Relaxed structures: F-43m AlAs(111)A on F-43m InP(111)B

4 cells of AlAs(111)A on 4 of InP(111)B, with [1-10] along [10-1]; the film is strained by +3.9% and +3.9% in the plane and −1.7% along its normal. The learned potential PET-MAD placed the film on the substrate, for up to three pairs of terminations. DFT then relaxed up to 6 Å on each side of the interface, with the rest of the substrate held and the rest of the film rigid, and the same atoms of each slab alone.

The interface (28 Al, 28 As, 28 In and 28 P atoms), relaxed in r2SCAN+rVV10:
112
Lattice="8.3241 0 0 -4.162 7.2089 0 0 0 60.48" pbc="T T F"
P -2.079 6.01 7.416
In -2.077 3.839 8.984
In -3.952 7.098 8.99
In -0.203 7.091 8.991
P 6.247 1.202 9.573
In 2.088 3.614 9.875
P 2.087 1.191 10.165
P -0.014 4.817 10.164
P 4.189 4.822 10.165
In 6.242 1.203 12.353
In 2.081 1.203 12.69
In 0.002 4.806 12.689
In 4.161 4.806 12.691
P 0 2.403 13.45
P 4.162 2.403 13.45
P -2.081 6.007 13.45
P 2.081 6.007 13.45
In 0 2.403 15.999
In 4.162 2.403 15.999
In -2.081 6.007 15.999
In 2.081 6.007 15.999
P 0 0 16.848
P 4.162 0 16.848
P -2.081 3.604 16.848
P 2.081 3.604 16.848
In 0 0 19.397
In 4.162 0 19.397
In -2.081 3.604 19.397
In 2.081 3.604 19.397
P 2.081 1.202 20.247
P 6.243 1.202 20.247
P 0 4.806 20.247
P 4.162 4.806 20.247
In 2.081 1.202 22.795
In 6.243 1.202 22.795
In 0 4.806 22.795
In 4.162 4.806 22.795
P 0 2.403 23.645
P 4.162 2.403 23.645
P -2.081 6.007 23.645
P 2.081 6.007 23.645
In -0.007 2.403 26.196
In 4.155 2.403 26.182
In -2.09 6.009 26.196
In 2.074 6.008 26.196
P 4.156 0.006 27.037
P 2.082 3.6 27.036
P 6.231 3.601 27.037
P 8.318 0 27.05
In 4.151 0.04 29.58
In 2.107 3.582 29.58
In 6.197 3.583 29.58
In 4.151 7.208 29.598
P 2.069 1.198 30.462
P 6.236 1.198 30.462
As -0.009 4.804 30.462
P 4.153 4.807 30.462
Al 2.07 1.202 32.825
Al 6.227 1.201 32.825
Al 4.148 4.801 32.825
Al -0.014 4.804 32.889
As -0.015 2.393 33.591
As 4.147 2.402 33.58
As -2.104 6.011 33.591
As 2.074 6.011 33.591
Al 4.139 2.406 36.045
Al -0.023 2.402 36.05
Al -2.107 6.012 36.051
Al 2.061 6.012 36.05
As 4.137 0.004 36.805
As 8.299 0.004 36.805
As 2.056 3.608 36.805
As 6.218 3.608 36.805
Al 4.137 0.004 39.262
Al 8.299 0.004 39.262
Al 2.056 3.609 39.262
Al 6.218 3.609 39.262
As 2.056 1.205 40.023
As 6.218 1.205 40.023
As -0.025 4.81 40.023
As 4.137 4.81 40.023
Al 2.056 1.206 42.48
Al 6.218 1.206 42.48
Al -0.025 4.81 42.48
Al 4.137 4.81 42.48
As -0.025 2.407 43.241
As 4.137 2.407 43.241
As -2.106 6.011 43.241
As 2.056 6.011 43.241
Al -0.025 2.407 45.698
Al 4.137 2.407 45.698
Al -2.106 6.012 45.698
Al 2.056 6.012 45.698
As 4.137 0.004 46.459
As 8.299 0.004 46.459
As 2.056 3.608 46.459
As 6.218 3.608 46.459
Al 4.146 0.022 48.924
Al 8.275 0.023 48.923
Al 2.049 3.616 48.916
Al 6.212 3.598 48.925
As 6.21 1.214 49.641
As 2.048 1.19 49.682
As -0.053 4.831 49.682
As 4.149 4.83 49.685
Al 6.202 1.224 52.1
Al 2.042 1.78 52.071
Al 0.453 4.54 52.075
Al 3.632 4.544 52.078
As -0.071 2.4 53.085
As 4.156 2.401 53.089
As 2.04 6.068 53.085

The strained slab of F-43m AlAs(111)A alone (28 Al and 28 As atoms), relaxed in r2SCAN+rVV10:
56
Lattice="8.3241 0 0 -4.162 7.2089 0 0 0 35.84" pbc="T T F"
As 2.078 3.59 6.933
Al 2.071 1.505 8.442
Al 0.274 4.634 8.433
Al 3.88 4.641 8.442
As -2.089 5.996 8.9
Al 6.229 1.196 9.38
As -0.032 2.382 9.457
As 4.168 2.385 9.467
As 2.071 6.025 9.457
Al -2.096 6.002 11.56
Al -0.028 2.39 11.894
Al 4.162 2.389 11.898
Al 2.067 6.018 11.894
As 2.065 3.6 12.572
As 6.227 3.6 12.572
As -0.016 7.205 12.572
As 4.146 7.205 12.572
Al 2.064 3.601 15.03
Al 6.226 3.601 15.03
Al -0.017 7.205 15.03
Al 4.146 7.205 15.03
As 2.065 1.197 15.79
As 6.227 1.197 15.79
As -0.016 4.802 15.79
As 4.146 4.802 15.79
Al 2.064 1.198 18.247
Al 6.226 1.198 18.247
Al -0.017 4.802 18.247
Al 4.146 4.802 18.247
As -0.016 2.399 19.008
As 4.146 2.399 19.008
As -2.097 6.003 19.008
As 2.065 6.003 19.008
Al -0.017 2.399 21.465
Al 4.146 2.399 21.465
Al -2.098 6.003 21.465
Al 2.064 6.003 21.465
As 2.065 3.6 22.226
As 6.227 3.6 22.226
As -0.016 7.205 22.226
As 4.146 7.205 22.226
Al 4.155 0.013 24.691
Al 8.284 0.015 24.691
Al 2.058 3.608 24.683
Al 6.22 3.59 24.693
As 2.056 1.181 25.45
As 6.218 1.206 25.408
As -0.044 4.823 25.449
As 4.158 4.822 25.453
Al 2.051 1.772 27.838
Al 0.461 4.532 27.842
Al 3.64 4.536 27.846
Al 6.21 1.216 27.868
As -0.063 2.391 28.852
As 4.164 2.393 28.856
As 2.048 6.06 28.853

The interface (28 Al, 28 As, 28 In and 28 P atoms), relaxed in r2SCAN+rVV10:
112
Lattice="8.3241 0 0 -4.162 7.2089 0 0 0 57.6" pbc="T T F"
In 4.173 2.575 6.661
In -2.222 5.916 6.66
In 2.248 5.921 6.659
P 0.015 0.289 6.777
P -1.818 3.456 6.776
P 1.844 3.461 6.773
P 0.013 7.205 6.845
In 0.009 0.018 9.364
In -2.058 3.595 9.364
In 2.071 3.595 9.362
In 0.01 7.208 9.454
P 4.169 4.805 10.233
P 2.083 1.206 10.252
P 6.259 1.204 10.253
P 0.007 4.796 10.253
In 2.081 1.202 12.793
In 6.243 1.202 12.793
In 0 4.806 12.793
In 4.162 4.806 12.793
P 0 2.403 13.642
P 4.162 2.403 13.642
P -2.081 6.007 13.642
P 2.081 6.007 13.642
In 0 2.403 16.191
In 4.162 2.403 16.191
In -2.081 6.007 16.191
In 2.081 6.007 16.191
P 0 0 17.041
P 4.162 0 17.041
P -2.081 3.604 17.041
P 2.081 3.604 17.041
In 0 0 19.589
In 4.162 0 19.589
In -2.081 3.604 19.589
In 2.081 3.604 19.589
P 2.081 1.202 20.439
P 6.243 1.202 20.439
P 0 4.806 20.439
P 4.162 4.806 20.439
In 2.081 1.202 22.988
In 6.243 1.202 22.988
In 0 4.806 22.988
In 4.162 4.806 22.988
P -0.005 2.399 23.83
P 4.168 2.399 23.83
P 2.082 6.013 23.83
P -2.08 6.006 23.851
In -0.021 2.392 26.374
In 4.17 2.391 26.374
In -2.089 6.005 26.404
In 2.074 6.021 26.374
P 2.076 3.601 27.131
P 6.237 3.599 27.264
P -0.004 7.206 27.264
P 4.154 7.207 27.266
Al 4.155 0.001 29.628
Al 6.231 3.595 29.628
Al 4.154 7.203 29.631
In 2.063 3.605 29.658
As 2.072 1.092 30.44
As 6.235 1.196 30.393
As -0.113 4.861 30.44
As 4.243 4.852 30.439
Al 2.065 1.186 32.889
Al 6.227 1.198 32.862
Al -0.028 4.81 32.891
Al 4.157 4.808 32.889
As -0.018 2.401 33.626
As 4.145 2.4 33.626
As 2.063 6.005 33.625
As -2.1 6.005 33.657
Al -0.028 2.407 36.095
Al 4.134 2.407 36.095
Al -2.109 6.011 36.095
Al 2.053 6.011 36.095
As 4.134 0.004 36.856
As 8.296 0.004 36.856
As 2.053 3.608 36.856
As 6.215 3.608 36.856
Al 4.134 0.004 39.313
Al 8.296 0.004 39.313
Al 2.053 3.608 39.313
Al 6.215 3.608 39.313
As 2.053 1.205 40.074
As 6.215 1.205 40.074
As -0.028 4.809 40.074
As 4.134 4.809 40.074
Al 2.053 1.206 42.531
Al 6.215 1.206 42.531
Al -0.028 4.81 42.531
Al 4.134 4.81 42.531
As -0.028 2.406 43.292
As 4.134 2.406 43.292
As -2.109 6.011 43.292
As 2.053 6.011 43.292
Al -0.028 2.407 45.749
Al 4.134 2.407 45.749
Al -2.109 6.011 45.749
Al 2.053 6.011 45.749
As 8.289 0.006 46.334
As 6.224 3.628 46.508
As 2.05 3.613 46.576
As -0.039 7.184 46.604
Al 4.184 6.974 48.696
Al -2.082 3.763 49.01
Al 2.025 3.76 49.082
Al -0.017 6.961 49.143
As 2.018 1.186 49.643
As 6.3 1.178 49.625
As 4.153 4.866 49.946
As -0.024 4.691 50.047
Al -0.004 1.081 50.967

The strained slab of F-43m AlAs(111)A alone (28 Al and 28 As atoms), relaxed in r2SCAN+rVV10:
56
Lattice="8.3241 0 0 -4.162 7.2089 0 0 0 34.56" pbc="T T F"
As 6.23 1.188 7.034
As 2.068 1.373 6.974
Al -2.087 3.771 6.965
As 0.163 4.691 6.972
As 3.99 4.701 6.975
Al -4.017 7.105 6.966
Al -0.165 7.1 6.965
Al 2.069 1.192 9.453
Al 6.231 1.19 9.546
Al -0.009 4.793 9.45
Al 4.148 4.793 9.453
As -0.007 2.396 10.264
As 4.142 2.396 10.264
As -2.094 5.997 10.275
As 2.068 5.989 10.264
Al -0.018 2.396 12.726
Al 4.144 2.396 12.726
Al -2.099 6 12.726
Al 2.063 6 12.726
As 2.063 3.597 13.486
As 6.225 3.597 13.486
As -0.018 7.201 13.486
As 4.144 7.201 13.486
Al 2.063 3.597 15.944
Al 6.225 3.597 15.944
Al -0.018 7.202 15.944
Al 4.144 7.202 15.944
As 2.063 1.194 16.704
As 6.225 1.194 16.704
As -0.018 4.798 16.704
As 4.144 4.798 16.704
Al 2.063 1.194 19.161
Al 6.225 1.194 19.161
Al -0.018 4.799 19.161
Al 4.144 4.799 19.161
As -0.018 2.395 19.922
As 4.144 2.395 19.922
As -2.099 6 19.922
As 2.063 6 19.922
Al -0.018 2.396 22.379
Al 4.144 2.396 22.379
Al -2.099 6 22.379
Al 2.063 6 22.379
As 4.137 7.204 22.965
As 6.234 3.617 23.139
As 2.059 3.602 23.206
As -0.029 7.173 23.235
Al 4.194 6.963 25.327
Al -2.072 3.751 25.64
Al 2.035 3.749 25.712
Al -0.007 6.95 25.774
As 2.029 1.175 26.273
As 6.31 1.167 26.255
As 4.163 4.855 26.576
As -0.014 4.68 26.677
Al 0.006 1.07 27.597

The interface (28 Al, 28 As, 28 In and 28 P atoms), relaxed in r2SCAN+rVV10:
112
Lattice="8.3241 0 0 -4.162 7.2089 0 0 0 57.6" pbc="T T F"
In 4.173 2.575 6.679
In -2.222 5.916 6.678
In 2.248 5.921 6.677
P 0.015 0.289 6.794
P -1.818 3.456 6.794
P 1.844 3.461 6.79
P 0.013 7.205 6.862
In 0.009 0.018 9.382
In -2.058 3.595 9.382
In 2.071 3.595 9.38
In 0.01 7.208 9.472
P 2.083 1.206 10.27
P 6.259 1.204 10.271
P 0.007 4.796 10.27
P 4.169 4.805 10.251
In 2.081 1.202 12.81
In 6.243 1.202 12.81
In 0 4.806 12.81
In 4.162 4.806 12.81
P 0 2.403 13.66
P 4.162 2.403 13.66
P -2.081 6.007 13.66
P 2.081 6.007 13.66
In 0 2.403 16.209
In 4.162 2.403 16.209
In -2.081 6.007 16.209
In 2.081 6.007 16.209
P 0 0 17.058
P 4.162 0 17.058
P -2.081 3.604 17.058
P 2.081 3.604 17.058
In 0 0 19.607
In 4.162 0 19.607
In -2.081 3.604 19.607
In 2.081 3.604 19.607
P 2.081 1.202 20.457
P 6.243 1.202 20.457
P 0 4.806 20.457
P 4.162 4.806 20.457
In 2.081 1.202 23.005
In 6.243 1.202 23.005
In 0 4.806 23.005
In 4.162 4.806 23.005
P -0.006 2.369 23.671
P 4.166 2.365 23.856
P 2.079 6.057 23.911
P -2.074 6.031 23.975
In 0.004 2.169 26.152
In 4.133 2.215 26.438
In 2.161 6.186 26.492
P 2.041 3.595 26.613
In -2.061 6.077 26.611
P 6.263 3.498 26.877
P 0.049 0.051 27.658
P 0.03 7.187 27.804
In 1.04 4.173 28.809
As -1.371 3.021 29.004
Al -0.21 0.847 30.209
Al 4.096 0.538 30.384
Al -2.093 4.249 30.937
Al 2.063 4.393 31.119
As -2.226 6.739 31.227
As 4.105 2.992 31.398
As 2.055 6.852 31.403
As 0.018 3.032 31.707
Al -2.15 6.707 33.788
Al 4.098 3.048 33.878
Al 2.037 6.727 33.885
Al -0.055 3.051 34.072
As 2.026 1.877 34.662
As 6.188 1.877 34.662
As -0.055 5.482 34.662
As 4.107 5.482 34.662
Al 2.026 1.877 37.119
Al 6.188 1.877 37.119
Al -0.055 5.481 37.119
Al 4.107 5.481 37.119
As -0.055 0.676 37.88
As 4.107 0.676 37.88
As -2.136 4.28 37.88
As 2.026 4.28 37.88
Al -0.055 0.676 40.337
Al 4.107 0.676 40.337
Al -2.136 4.28 40.337
Al 2.026 4.28 40.337
As -0.055 3.079 41.098
As 4.107 3.079 41.098
As -2.136 6.683 41.098
As 2.026 6.683 41.098
Al -0.055 3.079 43.555
Al 4.107 3.079 43.555
Al -2.136 6.683 43.555
Al 2.026 6.683 43.555
As 2.026 1.877 44.316
As 6.188 1.877 44.316
As -0.055 5.482 44.316
As 4.107 5.482 44.316
Al 1.997 1.866 46.78
Al 6.194 1.866 46.782
Al -0.065 5.48 46.773
Al 4.096 5.498 46.781
As -0.067 0.673 47.498
As 4.095 0.697 47.542
As -2.169 4.267 47.539
As 2.035 4.265 47.539
Al 4.084 0.105 49.935
Al -1.664 4.559 49.932
Al 1.522 4.555 49.928
Al -0.08 0.671 49.957
As -0.072 3.035 50.942
As -2.193 6.697 50.942
As 2.04 6.696 50.946
